Relaxed structures: P-421m BaS3(001) on P-4m2 HgCdTe2(100) [zincblende (110)]

2 cells of BaS3(001) on 3 of HgCdTe2(100), with [010] along [001]; the film is strained by +0.7% and −4.6% in the plane and +1.8% along its normal. The learned potential PET-MAD placed the film on the substrate, for up to three pairs of terminations. DFT then relaxed up to 6 Å on each side of the interface, with the rest of the substrate held and the rest of the film rigid, and the same atoms of each slab alone.

The interface (20 Ba, 15 Cd, 15 Hg, 60 S and 30 Te atoms), relaxed in r2SCAN+rVV10:
140
Lattice="0 6.5552 0 -13.8267 0 0 0 0 57.6" pbc="T T F"
Te -11.525 4.779 6.992
Te -6.916 4.779 6.992
Te -2.307 4.779 6.992
Hg -9.219 6.106 7.791
Hg -4.61 6.106 7.791
Hg -0.001 6.106 7.791
Cd -11.52 3.359 9.432
Cd -6.911 3.359 9.432
Cd -2.302 3.359 9.432
Te -13.825 1.704 9.534
Te -9.216 1.704 9.534
Te -4.607 1.704 9.534
Hg -9.218 0 11.814
Hg -4.609 0 11.814
Hg 0 0 11.814
Te -11.522 4.909 11.814
Te -6.913 4.909 11.814
Te -2.304 4.909 11.814
Te -9.218 1.646 14.119
Te -4.609 1.646 14.119
Te 0 1.646 14.119
Cd -11.522 3.278 14.119
Cd -6.913 3.278 14.119
Cd -2.304 3.278 14.119
Hg -9.218 0 16.423
Hg -4.609 0 16.423
Hg 0 0 16.423
Te -11.522 4.909 16.423
Te -6.913 4.909 16.423
Te -2.304 4.909 16.423
Te -9.218 1.646 18.728
Te -4.609 1.646 18.728
Te 0 1.646 18.728
Cd -11.522 3.278 18.728
Cd -6.913 3.278 18.728
Cd -2.304 3.278 18.728
Hg -9.218 0 21.032
Hg -4.609 0 21.032
Hg 0 0 21.032
Te -11.522 4.909 21.032
Te -6.913 4.909 21.032
Te -2.304 4.909 21.032
Te -9.218 1.646 23.337
Te -4.609 1.646 23.337
Te 0 1.646 23.337
Cd -11.522 3.278 23.337
Cd -6.913 3.278 23.337
Cd -2.304 3.278 23.337
Te -11.458 5.134 25.461
Te -6.947 4.98 25.626
Hg -0.141 6.457 25.59
Hg -4.611 0.038 25.672
Te -2.386 4.807 25.653
Hg -9.141 0.277 25.89
Cd -11.757 3.237 27.397
Cd -6.718 3.032 27.622
Cd -2.234 2.923 27.794
Te -13.719 1.397 27.969
Te -9.298 1.972 28.146
Te -4.495 1.296 28.193
S -1.566 5.112 29.206
S -5.473 4.021 29.758
S -7.91 6.347 29.774
S -12.15 4.257 29.9
S -0.097 5.051 30.659
S -6.677 5.181 31.023
Ba -13.569 1.936 31.513
Ba -6.662 1.871 31.583
Ba -9.907 5.183 31.726
Ba -3.396 5.183 31.688
S -10.075 1.898 32.506
S -3.23 1.901 32.475
S -11.404 0.689 33.542
S -1.938 3.104 33.548
S -4.483 0.744 33.651
S -8.833 3.049 33.695
S -12.334 3.982 33.855
S -1.016 6.393 33.878
S -5.403 3.963 33.951
S -7.901 6.382 33.959
S -13.592 5.174 34.995
S -6.648 5.171 35.081
Ba -13.575 1.898 35.895
Ba -6.661 1.898 35.895
Ba -10.123 5.18 35.885
Ba -3.209 5.18 35.885
S -10.12 1.903 36.777
S -3.207 1.903 36.777
S -11.375 0.708 37.902
S -4.462 0.708 37.902
S -8.864 3.095 37.902
S -1.95 3.095 37.902
S -12.305 3.967 38.116
S -5.391 3.967 38.116
S -7.935 6.388 38.113
S -1.022 6.388 38.113
S -13.578 5.178 39.219
S -6.664 5.178 39.219
Ba -13.575 1.898 40.134
Ba -6.661 1.898 40.134
Ba -10.123 5.18 40.124
Ba -3.209 5.18 40.124
S -10.12 1.903 41.016
S -3.207 1.903 41.016
S -11.375 0.708 42.141
S -4.462 0.708 42.141
S -8.864 3.095 42.141
S -1.95 3.095 42.141
S -12.305 3.967 42.356
S -5.391 3.967 42.356
S -7.935 6.388 42.352
S -1.022 6.388 42.352
S -13.578 5.178 43.459
S -6.664 5.178 43.459
Ba -13.575 1.898 44.373
Ba -6.661 1.898 44.373
Ba -10.123 5.18 44.363
Ba -3.209 5.18 44.363
S -10.122 1.901 45.254
S -3.208 1.901 45.254
S -11.384 0.696 46.373
S -4.47 0.696 46.373
S -8.861 3.103 46.374
S -1.947 3.103 46.374
S -12.31 3.981 46.635
S -5.396 3.981 46.635
S -7.926 6.374 46.634
S -1.013 6.374 46.634
S -13.572 5.18 47.741
S -6.659 5.18 47.741
Ba -13.577 1.906 48.625
Ba -6.663 1.906 48.625
Ba -10.123 5.189 48.645
Ba -3.21 5.189 48.645
S -10.128 1.908 49.376
S -3.215 1.908 49.376
S -8.855 3.052 50.541
S -1.941 3.052 50.541
S -11.392 0.767 50.553
S -4.479 0.767 50.553

The strained slab of P-421m BaS3(001) alone (20 Ba and 60 S atoms), relaxed in r2SCAN+rVV10:
80
Lattice="0 6.5552 0 -13.8267 0 0 0 0 34.56" pbc="T T F"
S -12.303 4.019 6.885
S -5.39 4.019 6.885
S -7.925 6.319 6.885
S -1.011 6.319 6.885
S -13.571 5.169 8.062
S -6.657 5.169 8.062
Ba -13.571 1.892 8.753
Ba -6.658 1.892 8.753
Ba -10.114 5.169 8.769
Ba -3.201 5.169 8.769
S -10.113 1.893 9.66
S -3.199 1.893 9.66
S -11.377 0.69 10.765
S -4.464 0.69 10.765
S -8.849 3.095 10.768
S -1.936 3.095 10.768
S -12.311 3.969 11.056
S -5.398 3.969 11.056
S -7.914 6.37 11.057
S -1.001 6.37 11.057
S -13.57 5.169 12.183
S -6.657 5.169 12.183
Ba -13.566 1.89 13.044
Ba -6.653 1.89 13.044
Ba -10.114 5.172 13.034
Ba -3.201 5.172 13.034
S -10.112 1.895 13.926
S -3.199 1.895 13.926
S -11.367 0.7 15.051
S -4.453 0.7 15.051
S -8.855 3.087 15.051
S -1.942 3.087 15.051
S -12.296 3.959 15.266
S -5.383 3.959 15.266
S -7.927 6.38 15.262
S -1.013 6.38 15.262
S -13.569 5.17 16.369
S -6.656 5.17 16.369
Ba -13.566 1.89 17.283
Ba -6.653 1.89 17.283
Ba -10.114 5.172 17.273
Ba -3.201 5.172 17.273
S -10.112 1.895 18.166
S -3.199 1.895 18.166
S -11.367 0.7 19.29
S -4.453 0.7 19.29
S -8.855 3.087 19.29
S -1.942 3.087 19.29
S -12.296 3.959 19.505
S -5.383 3.959 19.505
S -7.927 6.38 19.501
S -1.013 6.38 19.501
S -13.569 5.17 20.608
S -6.656 5.17 20.608
Ba -13.566 1.89 21.522
Ba -6.653 1.89 21.522
Ba -10.114 5.172 21.512
Ba -3.201 5.172 21.512
S -10.113 1.894 22.403
S -3.2 1.894 22.403
S -11.375 0.688 23.522
S -4.462 0.688 23.522
S -8.852 3.095 23.523
S -1.939 3.095 23.523
S -12.301 3.973 23.784
S -5.388 3.973 23.784
S -7.918 6.366 23.783
S -1.004 6.366 23.783
S -13.564 5.172 24.89
S -6.65 5.172 24.89
Ba -13.568 1.898 25.774
Ba -6.655 1.898 25.774
Ba -10.115 5.181 25.794
Ba -3.201 5.181 25.794
S -10.119 1.9 26.525
S -3.206 1.9 26.525
S -11.384 0.759 27.702
S -4.47 0.759 27.702
S -8.846 3.044 27.691
S -1.933 3.044 27.691

The interface (20 Ba, 15 Cd, 15 Hg, 60 S and 30 Te atoms), relaxed in r2SCAN+rVV10:
140
Lattice="0 6.5552 0 -13.8267 0 0 0 0 57.6" pbc="T T F"
Te -13.823 1.51 6.972
Te -9.214 1.51 6.972
Te -4.606 1.51 6.972
Cd -11.519 2.846 7.793
Cd -6.91 2.846 7.793
Cd -2.301 2.846 7.793
Hg -13.824 0.12 9.396
Hg -9.215 0.12 9.396
Hg -4.606 0.12 9.396
Te -11.521 4.975 9.564
Te -6.913 4.975 9.564
Te -2.304 4.975 9.564
Te -9.218 1.646 11.818
Te -4.609 1.646 11.818
Te 0 1.646 11.818
Cd -11.522 3.278 11.818
Cd -6.913 3.278 11.818
Cd -2.304 3.278 11.818
Hg -9.218 0 14.122
Hg -4.609 0 14.122
Hg 0 0 14.122
Te -11.522 4.909 14.122
Te -6.913 4.909 14.122
Te -2.304 4.909 14.122
Te -9.218 1.646 16.427
Te -4.609 1.646 16.427
Te 0 1.646 16.427
Cd -11.522 3.278 16.427
Cd -6.913 3.278 16.427
Cd -2.304 3.278 16.427
Hg -9.218 0 18.731
Hg -4.609 0 18.731
Hg 0 0 18.731
Te -11.522 4.909 18.731
Te -6.913 4.909 18.731
Te -2.304 4.909 18.731
Te -9.218 1.646 21.036
Te -4.609 1.646 21.036
Te 0 1.646 21.036
Cd -11.522 3.278 21.036
Cd -6.913 3.278 21.036
Cd -2.304 3.278 21.036
Hg -9.218 0 23.34
Hg -4.609 0 23.34
Hg 0 0 23.34
Te -11.522 4.909 23.34
Te -6.913 4.909 23.34
Te -2.304 4.909 23.34
Te -4.541 1.9 25.443
Te -0.022 1.696 25.64
Cd -7.038 3.209 25.606
Te -9.266 1.525 25.674
Cd -11.495 3.259 25.655
Cd -2.208 3.53 25.887
Hg -4.941 6.434 27.198
Hg -13.692 6.179 27.532
Hg -9.234 6.138 27.79
Te -6.836 4.66 27.998
Te -2.457 5.245 28.12
Te -11.477 4.535 28.18
S -8.541 1.911 29.229
S -12.417 0.78 29.791
S -1.049 3.07 29.772
S -5.362 1.006 29.919
S -7.083 1.861 30.699
S -13.637 1.918 31.031
Ba -13.65 5.179 31.583
Ba -6.734 5.275 31.558
Ba -10.349 1.917 31.725
Ba -3.079 1.924 31.715
S -10.206 5.2 32.509
S -3.241 5.196 32.508
S -4.567 3.985 33.546
S -8.922 6.398 33.6
S -11.473 4.041 33.664
S -1.999 6.35 33.693
S -5.493 0.73 33.885
S -8.002 3.137 33.914
S -12.395 0.706 33.968
S -1.065 3.126 33.967
S -6.752 1.917 35.029
S -13.642 1.916 35.094
Ba -10.199 1.923 35.905
Ba -3.286 1.923 35.905
Ba -13.652 5.197 35.915
Ba -6.738 5.197 35.915
S -10.197 5.202 36.797
S -3.284 5.202 36.797
S -11.452 4.006 37.922
S -4.539 4.006 37.922
S -8.941 6.394 37.922
S -2.027 6.394 37.922
S -12.381 0.711 38.137
S -5.468 0.711 38.137
S -8.012 3.131 38.133
S -1.099 3.131 38.133
S -13.655 1.921 39.239
S -6.741 1.921 39.239
Ba -10.199 1.923 40.144
Ba -3.286 1.923 40.144
Ba -13.652 5.197 40.154
Ba -6.738 5.197 40.154
S -10.197 5.202 41.036
S -3.284 5.202 41.036
S -11.452 4.006 42.161
S -4.539 4.006 42.161
S -8.941 6.394 42.161
S -2.027 6.394 42.161
S -12.381 0.711 42.376
S -5.468 0.711 42.376
S -8.012 3.131 42.372
S -1.099 3.131 42.372
S -13.655 1.921 43.479
S -6.741 1.921 43.479
Ba -10.199 1.923 44.383
Ba -3.286 1.923 44.383
Ba -13.652 5.197 44.393
Ba -6.738 5.197 44.393
S -10.198 5.2 45.274
S -3.285 5.2 45.274
S -11.46 3.995 46.393
S -4.547 3.995 46.393
S -8.938 6.402 46.395
S -2.024 6.402 46.395
S -12.386 0.725 46.655
S -5.473 0.725 46.655
S -8.003 3.118 46.654
S -1.09 3.118 46.654
S -13.649 1.924 47.761
S -6.736 1.924 47.761
Ba -13.654 5.205 48.645
Ba -6.74 5.205 48.645
Ba -10.2 1.933 48.666
Ba -3.287 1.933 48.666
S -10.205 5.207 49.396
S -3.291 5.207 49.396
S -11.469 4.066 50.573
S -4.556 4.066 50.573
S -8.931 6.351 50.562
S -2.018 6.351 50.562
